Relaxed structures: amorphous Hf57Zr43 oxynitride with 20% N

A learned potential made each cell by melting and quenching, and DFT then relaxed it at 0 K.

A cell of the glass, with its volume free (Hf19N12O50Zr15), relaxed in r2SCAN+rVV10:
96
Lattice="10.5765 0 0 0 10.5765 0 0 0 10.5765" pbc="T T T"
O 3.323 0.691 0.223
O 1.429 7.985 0.189
O 5.968 1.014 0.304
O 9.438 2.74 0.393
O 1.342 5.327 0.433
N 6.603 3.539 0.626
N 4.149 5.879 0.584
Zr 10.218 6.922 0.558
O 8.938 8.521 0.587
O 8.312 0.485 0.849
O 1.294 2.355 0.937
O 9.274 5.225 1.057
O 6.797 6.278 1.111
O 4.064 2.954 1.204
O 3.812 8.684 1.173
O 6.296 8.907 1.327
Zr 10.171 1.161 1.645
Zr 2.66 4.979 1.99
Hf 2.767 1.564 2.102
Zr 5.169 7.237 2.084
Hf 2.06 8.511 2.147
Zr 5.877 2.012 2.231
O 1.426 10.457 2.168
Hf 7.657 4.739 2.266
Hf 8.098 9.444 2.321
O 0.189 7.706 2.512
O 9.744 2.676 3.03
N 3.126 6.726 2.966
O 6.832 0.316 3.177
O 0.754 5.13 3.176
N 9.532 0.04 3.351
N 7.086 3.026 3.429
O 2.828 3.497 3.411
O 5.998 5.737 3.373
N 4.32 1.121 3.454
O 8.607 5.637 3.811
O 1.511 1.645 3.865
O 8.156 8.185 4.006
O 5.251 8.32 3.989
O 2.519 9.064 4.107
Hf 0.634 3.459 4.213
Hf 10.363 6.634 4.237
Zr 8.386 1.724 4.404
Zr 5.435 10.258 4.569
Zr 0.914 10.39 4.591
Zr 6.995 6.568 4.889
Hf 3.26 7.346 5
Hf 3.394 2.215 5.101
O 0.113 8.569 5.134
O 1.538 6.325 5.398
O 9.653 3.213 5.494
O 7.355 10.417 5.632
O 2.612 0.494 5.898
Zr 8.922 9.084 5.947
O 10.017 0.513 5.997
O 1.714 3.235 5.956
O 5.168 1.511 6.059
O 4.907 6.776 6.114
O 4.112 3.838 6.189
N 9.608 6.482 6.234
O 7.051 5.034 6.27
O 7.565 2.184 6.417
O 7.397 7.811 6.604
O 5.157 9.53 6.559
O 2.417 8.31 6.699
Zr 5.975 3.499 6.902
Hf 0.708 7.149 7.247
Zr 9.604 2.358 7.31
Hf 6.49 0.495 7.468
Hf 3.241 9.945 7.505
Hf 2.539 3.979 7.641
Hf 5.669 7.787 7.68
Zr 8.465 5.811 7.831
O 9.773 8.85 7.872
N 2.097 5.864 8.224
O 8.465 0.883 8.497
O 1.664 10.318 8.509
O 3.067 2.287 8.627
O 6.285 2.258 8.581
N 0.652 2.93 8.558
N 8.603 3.828 8.614
O 4.718 0.378 8.672
O 4.749 4.19 8.764
O 6.659 6.371 8.786
O 6.884 9.438 8.854
N 4.158 8.335 8.992
N 10.032 6.317 9.107
Hf 8.981 9.711 9.498
Hf 1.53 1.304 9.65
Zr 2.857 6.885 9.843
Hf 4.621 2.263 9.855
Hf 10.338 4.231 9.921
Hf 7.766 2.181 10.127
O 10.504 0.234 10.291
Hf 5.856 5.218 10.254
Zr 5.011 9.711 10.43

A cell of the glass, with its volume free (Hf21N14O53Zr16), relaxed in r2SCAN+rVV10:
104
Lattice="10.8928 0 0 0 10.8928 0 0 0 10.8928" pbc="T T T"
O 1.273 3.28 0.21
Zr 6.061 1.82 0.265
O 3.95 6.355 0.49
O 10.791 0.519 0.739
Hf 2.891 4.513 0.699
O 10.423 8.618 0.669
N 2.538 0.152 0.752
Hf 8.028 4.662 0.787
O 4.122 2.667 0.881
O 5.919 8.346 0.894
O 2.183 8.445 1.019
Hf 4.015 9.418 0.964
O 9.325 3.035 1.176
Hf 7.899 7.898 1.165
O 1.207 5.691 1.284
Hf 0.964 9.954 1.79
O 8.414 10.14 1.753
O 7.016 2.082 2.025
Zr 0.139 3.775 2.013
O 9.64 5.363 2.098
N 7.025 6.077 2.12
Hf 8.97 1.225 2.198
Hf 3.335 1.423 2.265
Zr 5.007 6.459 2.364
O 3.644 4.912 2.531
O 4.94 0.031 2.644
N 1.784 2.642 2.817
O 4.168 8.363 2.783
O 8.983 7.782 2.93
Hf 10.804 6.585 3.178
O 10.555 10.804 3.258
O 0.948 8.32 3.432
O 2.214 10.786 3.373
O 10.076 2.553 3.622
Zr 6.097 1.505 3.798
O 4.367 2.608 3.763
O 0.953 4.971 3.765
Zr 8.82 9.665 4.008
N 8.098 0.767 4.075
Hf 2.767 4.068 4.187
Hf 7.634 6.315 4.198
Hf 5.272 9.343 4.21
Zr 0.908 1.402 4.336
N 5.425 6.002 4.354
N 7.071 8.549 4.638
O 7.905 4.361 4.805
O 9.746 6.463 4.894
Zr 2.137 9.209 4.879
O 5.424 0.152 5.221
Hf 8.801 2.443 5.473
O 2.165 2.626 5.501
O 6.664 2.363 5.56
N 3.956 8.646 5.634
O 3.035 5.442 5.705
O 1.835 0.144 5.857
O 10.433 1.253 5.882
N 9.491 9.172 5.907
Hf 4.659 6.727 6.084
Zr 6.249 4.309 6.182
N 6.879 6.463 6.495
Hf 10.595 7.173 6.568
N 1.182 8.695 6.639
Zr 7.746 8.356 6.786
O 4.632 2.543 6.992
O 0.608 5.454 6.955
Zr 10.753 10.481 7.009
Zr 6.011 0.858 7.064
O 9.513 3.475 7.135
O 8.111 1.234 7.197
Hf 2.794 1.585 7.231
O 4.086 10.855 7.622
Hf 2.466 5.188 7.712
N 4.748 5.202 7.662
O 6.6 9.797 7.765
N 7.054 3.894 7.926
N 9.127 7.103 7.901
O 3.236 7.185 7.947
O 1.75 3.287 7.979
Zr 2.744 9.262 8.047
O 1.539 0.26 8.393
Zr 10.791 4.044 8.556
O 9.733 10.193 8.635
Hf 7.763 5.832 8.653
Hf 8.323 2.412 8.837
Hf 5.043 3.467 8.87
O 6.202 1.626 9.013
O 6.294 7.298 9.073
O 10.457 2.101 9.23
O 3.37 1.994 9.299
O 1.121 5.713 9.397
O 1.408 8.638 9.386
Hf 4.482 6.604 9.453
O 9.028 4.361 9.648
O 3.519 4.695 9.648
Hf 6.132 9.362 9.675
O 4.14 8.704 9.8
Zr 1.602 1.451 10.162
O 7.951 8.997 10.285
Zr 9.389 10.38 10.518
O 8.117 1.102 10.593
N 6.41 3.829 10.579
O 8.259 6.429 10.694
Zr 0.917 7.325 10.709
O 5.343 10.774 10.863

A cell of the glass, with its volume free (Hf20N12O50Zr14), relaxed in r2SCAN+rVV10:
96
Lattice="10.7588 0 0 0 10.7588 0 0 0 10.7588" pbc="T T T"
O 4.76 0.772 0.142
O 5.62 5.968 0.183
O 2.259 0.56 0.339
O 8.979 7.877 0.358
O 6.178 8.57 0.403
O 3.578 8.603 0.545
O 1.286 4.273 0.62
N 10.133 2.466 0.704
Hf 1.515 2.213 1.251
Zr 4.705 4.344 1.298
O 3.406 5.951 1.361
Zr 7.78 9.34 1.367
Hf 8.148 2.148 1.455
Zr 2.042 9.661 1.532
O 6.937 0.436 1.598
Hf 10.313 4.423 1.735
Hf 5.059 7.365 1.73
O 3.468 2.734 1.92
N 6.164 3.012 2.061
Zr 4.975 1.247 2.167
O 0.851 0.486 2.442
O 8.51 3.947 2.442
O 0.921 8.22 2.455
O 3.586 10.509 2.631
Hf 2.171 6.509 2.737
N 5.725 5.718 2.902
O 0.184 5.916 2.926
O 9.181 9.345 2.921
O 0.819 3.244 2.959
O 3.487 7.999 3.089
N 6.197 8.61 3.12
O 8.446 1.46 3.484
Hf 10.047 7.57 3.626
Zr 10.088 0.295 3.723
Hf 6.91 4.248 3.663
O 8.365 6.529 3.721
O 5.451 0.603 4.101
Hf 4.565 9.426 4.135
N 2.789 5.358 4.241
Hf 1.859 3.58 4.631
Hf 6.7 7.219 4.603
O 2.729 1.719 4.709
O 0.439 9.733 4.898
O 5.924 2.773 5.115
Zr 7.326 0.969 5.282
O 0.079 1.739 5.318
O 8.238 3.929 5.408
O 6.064 5.387 5.544
O 10.597 7.284 5.536
O 8.869 10.507 5.501
N 4.786 7.859 5.639
O 0.464 4.418 5.77
Hf 3.983 5.811 5.822
O 3.358 10.229 5.781
Zr 4.343 1.577 5.936
Hf 1.486 0.405 5.963
O 7.811 8.168 6.06
O 3.36 3.735 6.198
O 6.005 10.591 6.351
Zr 9.717 3.126 6.518
Hf 9.963 9.01 6.557
Zr 6.601 3.777 6.892
O 2.459 6.943 6.856
N 7.905 2.007 7.148
Hf 0.558 6.002 7.118
Hf 3.483 8.646 7.126
O 2.486 1.585 7.401
Hf 6.789 9.104 7.589
N 0.671 10.125 7.568
N 5.107 2.436 7.719
O 4.503 5.256 7.833
N 9.835 4.636 7.974
O 8.735 9.796 8.119
N 10.204 7.404 8.238
Hf 3.266 3.512 8.33
O 1.677 4.791 8.424
N 5.008 8.247 8.437
O 10.385 1.95 8.461
O 7.105 4.915 8.543
O 7.398 7.446 8.748
O 3.313 10.149 8.664
Zr 8.641 0.999 8.907
Hf 5.694 6.349 9.044
O 6.436 10.713 9.021
Hf 1.688 0.451 9.108
Hf 8.838 6.022 9.092
Zr 5.73 1.931 9.59
Zr 0.209 3.714 9.622
O 1.938 2.481 9.704
Zr 9.966 8.898 9.767
O 4.509 3.556 10.089
Zr 4.758 9.624 10.063
O 7.612 2.304 10.161
O 0.96 9.47 10.38
O 9.693 5.147 10.657
O 8.885 10.516 10.655

A cell of the glass, with its volume free (Hf21N14O53Zr16), relaxed in r2SCAN+rVV10:
104
Lattice="10.8751 0 0 0 10.8751 0 0 0 10.8751" pbc="T T T"
O 2.189 4.091 0.064
Hf 4.024 7.621 0.149
O 10.692 10.862 0.165
O 2.377 0.015 0.278
Zr 8.677 4.623 0.369
O 7.794 8.412 0.442
Hf 0.841 7.192 0.526
Zr 6.337 9.799 0.842
O 4.38 5.777 0.987
Hf 9.517 1.541 1.126
Zr 5.757 2.194 1.161
O 9.971 6.172 1.178
N 2.421 8.318 1.389
O 10.361 8.64 1.375
N 9.771 3.537 1.636
O 7.528 5.9 1.649
O 3.755 2.559 1.708
Hf 1.121 10.073 1.72
O 5.27 8.089 1.784
Hf 3.024 4.505 1.976
Zr 8.649 7.647 2.195
O 1.454 6.038 2.284
O 7.763 1.846 2.353
O 5.856 3.9 2.398
O 10.866 0.847 2.497
O 8.091 9.687 2.54
N 5.619 0.411 2.599
Hf 5.712 6.125 2.574
O 2.511 0.18 2.937
O 1.417 3.586 2.855
Hf 10.596 4.953 2.911
Hf 2.609 7.541 3.355
O 1.043 8.913 3.514
Hf 7.412 0.207 3.625
N 3.859 5.713 3.58
Zr 1.364 1.807 3.743
N 9.723 6.891 3.803
O 6.914 7.513 3.837
Hf 6.993 3.341 3.917
Zr 4.114 0.073 4.115
O 8.753 4.286 4.112
O 6.374 5.214 4.542
O 3.752 8.946 4.563
O 0.162 4.608 4.897
O 6.162 10.315 5.044
O 2.909 1.424 5.073
O 7.894 1.747 5.072
Hf 10.816 8.217 5.076
N 10.826 1.772 5.151
O 5.498 2.833 5.223
Zr 8.235 6.279 5.169
O 1.677 6.995 5.252
Hf 4.572 4.825 5.503
Zr 5.689 8.247 5.459
O 9.503 9.832 5.486
O 2.763 3.933 5.707
Zr 9.657 3.322 5.814
O 4.357 6.753 6.064
Hf 1.396 5.212 6.373
O 1.166 9.401 6.419
Hf 6.426 1.233 6.518
N 9.769 7.191 6.539
Hf 10.748 0.282 6.558
O 8.221 4.793 6.64
N 7.11 7.494 6.667
O 4.541 0.655 6.777
Zr 2.835 8.186 6.97
Hf 3.056 2.109 7.097
O 10.632 4.5 7.325
O 4.859 8.818 7.347
Hf 8.581 9.062 7.263
O 1.45 0.982 7.51
O 9.747 2.063 7.589
O 4.614 4.219 7.573
O 2.257 6.434 7.768
N 7.073 10.534 7.807
N 6.965 2.379 8.066
Zr 9.098 6.021 8.106
O 1.986 3.733 8.157
N 9.854 10.42 8.388
Hf 6.319 7.539 8.69
O 2.884 9.404 8.681
Hf 4.753 10.507 8.749
Hf 8.329 1.047 8.908
N 8.504 7.916 8.947
N 3.454 1.221 8.952
Zr 0.006 3.235 8.988
Hf 6.118 3.916 8.995
O 7.268 5.602 9.125
Zr 3.188 5.019 9.302
O 4.77 6.384 9.313
Zr 1.339 10.645 9.37
O 10.065 5.025 9.702
O 0.516 8.614 9.928
O 1.017 1.862 9.985
O 9.318 2.467 10.146
O 4.507 3.46 10.133
N 5.403 8.916 10.055
O 2.355 6.586 10.288
Zr 9.427 9.269 10.34
O 5.465 0.654 10.686
Zr 2.909 2.037 10.694
O 8.112 0.152 10.816
O 7.006 3.389 10.852

A cell of the glass, with its volume free (Hf20N12O52Zr15), relaxed in r2SCAN+rVV10:
99
Lattice="10.8691 0 0 0 10.8691 0 0 0 10.8691" pbc="T T T"
O 2.055 9.832 0.041
O 10.834 3.488 0.125
O 5.27 8.007 0.059
O 4.142 2.477 0.294
O 8.393 4.824 0.347
O 2.761 7.44 0.326
O 10.327 9.357 0.339
Zr 1.962 2.806 0.516
O 0.505 6.221 0.459
O 2.814 4.812 0.553
O 8.125 8.278 0.892
Hf 9 2.933 0.954
Hf 6.675 6.882 0.984
Zr 4.037 9.42 1.003
Zr 8.605 10.497 0.966
O 7.49 1.533 1.284
O 1.81 1.103 1.629
N 5.177 0.126 1.669
Hf 4.609 4.079 1.696
Hf 0.884 10.187 1.896
Hf 2.053 6.282 1.987
O 10.059 0.316 2.238
O 6.052 5.463 2.332
O 2.761 3.092 2.499
O 9.774 3.286 2.647
O 3.632 7.671 2.658
N 0.979 7.924 2.719
O 6.141 7.999 2.709
O 2.934 10.067 2.673
Hf 3.619 1.223 2.901
N 5.304 2.63 2.892
O 7.774 10.208 2.864
Hf 6.611 1.127 3.204
O 3.622 5.232 3.156
O 1.085 5.377 3.55
Hf 5.012 6.612 3.778
O 9.317 8.322 3.898
O 0.831 10.184 3.995
Hf 2.463 8.641 4.081
Hf 7.415 8.507 4.201
Zr 9.52 10.752 4.228
O 5.124 0.297 4.306
O 8.281 1.635 4.275
Hf 10.716 6.91 4.303
Hf 2.445 3.893 4.376
O 9.357 5.385 4.465
Zr 9.812 3.237 4.613
O 10.778 1.494 4.728
O 2.82 1.665 4.795
N 6.65 6.741 5.157
N 3.808 7.202 5.447
O 7.674 10.029 5.439
O 1.155 7.85 5.624
O 2.948 9.991 5.588
O 0.91 3.799 5.672
Zr 1.157 0.358 5.908
N 3.65 4.132 5.963
O 8.414 3.641 6.055
Hf 8.107 5.703 6.085
Zr 4.475 0.566 6.165
N 10.22 10.109 6.176
O 9.586 7.022 6.474
O 6.301 1.15 6.906
Hf 4.74 5.604 6.866
Zr 3.148 8.326 7.072
O 0.646 1.812 7.3
Hf 8.5 10.427 7.255
Zr 2.174 3.381 7.394
Zr 0.029 8.308 7.365
O 4.613 9.81 7.445
Zr 7.353 2.696 7.526
N 6.608 4.848 7.535
O 3.267 1.492 7.555
O 1.637 9.959 7.736
O 8.889 1.419 7.898
O 7.428 8.832 8.037
N 4.607 7.257 8.272
O 3.482 4.754 8.437
O 0.647 4.227 8.623
N 1.786 7.513 8.575
O 9.805 9.563 8.615
O 8.936 3.922 8.901
Hf 10.501 2.248 9.019
Zr 5.653 8.959 9.011
Hf 2.63 0.188 9.117
O 10.094 7.116 9.235
O 6.599 2.733 9.545
Hf 7 4.755 9.57
N 1.58 1.749 9.717
Zr 3.635 6.222 9.794
O 7.327 6.806 9.783
Hf 8.59 8.387 9.769
Hf 10.325 5.182 9.917
N 4.483 10.508 9.977
O 7.295 10.212 10.188
Zr 0.966 8.037 10.397
O 9.517 1.328 10.606
Zr 5.656 1.129 10.813
O 5.399 5.259 10.756

A cell of the glass, with its volume free (Hf21N14O53Zr16), relaxed in r2SCAN+rVV10:
104
Lattice="10.8603 0 0 0 10.8603 0 0 0 10.8603" pbc="T T T"
O 3.301 5.245 0.005
Hf 4.205 7.095 0.088
Hf 2.125 10.2 0.055
O 6.747 0.304 0.328
Hf 10.774 1.501 0.644
O 6.04 6.518 0.725
O 4.052 0.327 0.938
O 5.853 2.945 0.902
Hf 10.18 8.285 1.034
O 8.056 8.525 1.149
O 9.951 10.382 1.149
Zr 1.67 5.164 1.281
N 8.786 1.837 1.381
O 1.375 8.943 1.444
O 1.608 0.72 1.505
O 5.027 8.852 1.465
O 0.762 3.222 1.648
O 0.109 6.482 1.641
O 3.466 3.086 1.678
O 3.162 6.756 1.82
Hf 8.033 10.585 1.795
Hf 6.549 7.612 2.432
Zr 5.307 3.263 2.809
Hf 4.582 10.39 2.859
Hf 2.12 2.312 3.016
O 5.68 1.166 3.055
O 8.178 6.558 3.063
O 5.913 5.107 3.164
N 10.131 8.568 3.239
Zr 1.134 9.958 3.176
O 9.508 4.37 3.272
O 1.614 5.355 3.308
Hf 9.381 2.401 3.355
N 6.669 9.568 3.425
O 0.245 1.239 3.473
O 2.869 0.446 3.579
Hf 10.332 6.391 3.555
O 8.555 0.405 3.735
Hf 3.089 6.78 3.822
O 7.317 2.897 3.865
O 5.152 7.463 4.075
O 3.844 3.03 4.195
Hf 7.66 4.918 4.174
N 2.393 8.634 4.156
Hf 6.795 0.928 4.833
O 1.315 3.137 4.806
Zr 9.225 9.458 4.908
O 0.651 6.826 5.17
O 0.39 10.175 5.221
Hf 5.972 8.847 5.323
O 5.036 10.694 5.345
O 9.296 5.596 5.377
O 8.059 7.912 5.375
O 9.523 2.168 5.475
Hf 0.646 1.357 5.63
O 3.282 5.807 5.633
O 6.744 5.125 6.026
Zr 3.111 3.489 6.069
Zr 1.667 8.392 6.212
N 7.722 10.465 6.231
Zr 0.316 5.164 6.432
O 6.768 2.184 6.456
O 3.905 8.586 6.471
N 2.673 1.472 6.676
Hf 8.091 6.476 6.918
O 6.311 7.788 7.042
Zr 4.702 6.454 7.105
O 10.587 8.623 7.158
Hf 3.773 10.611 7.242
Hf 8.663 1.436 7.331
N 10.739 1.133 7.476
N 1.482 3.836 7.463
N 4.348 4.275 7.549
O 1.387 6.6 7.612
O 1.944 9.857 7.666
Zr 6.269 3.681 7.779
N 9.745 5.418 7.894
Hf 7.388 9.447 8.16
O 5.525 10.395 8.266
O 6.83 5.606 8.511
N 8.553 7.799 8.497
Hf 10.608 10.241 8.548
Zr 1.617 1.892 8.556
O 8.226 2.936 8.66
Zr 10.603 7.194 8.806
N 8.668 0.014 8.852
Zr 2.61 5.077 8.922
N 3.939 6.682 8.866
O 3.495 0.613 9.386
O 5.686 2.462 9.367
Zr 9.77 4.453 9.727
O 2.665 3.104 9.831
O 6.333 8.49 9.82
N 0.813 0.46 9.913
O 10.707 2.761 9.92
O 0.292 8.739 10.031
O 0.797 5.453 10.067
Zr 7.488 6.747 10.115
O 3.501 8.895 10.235
Zr 5.192 10.089 10.314
O 9.462 6.631 10.553
Hf 4.161 2.224 10.74
Zr 7.469 2.423 10.673
O 8.049 4.417 10.761
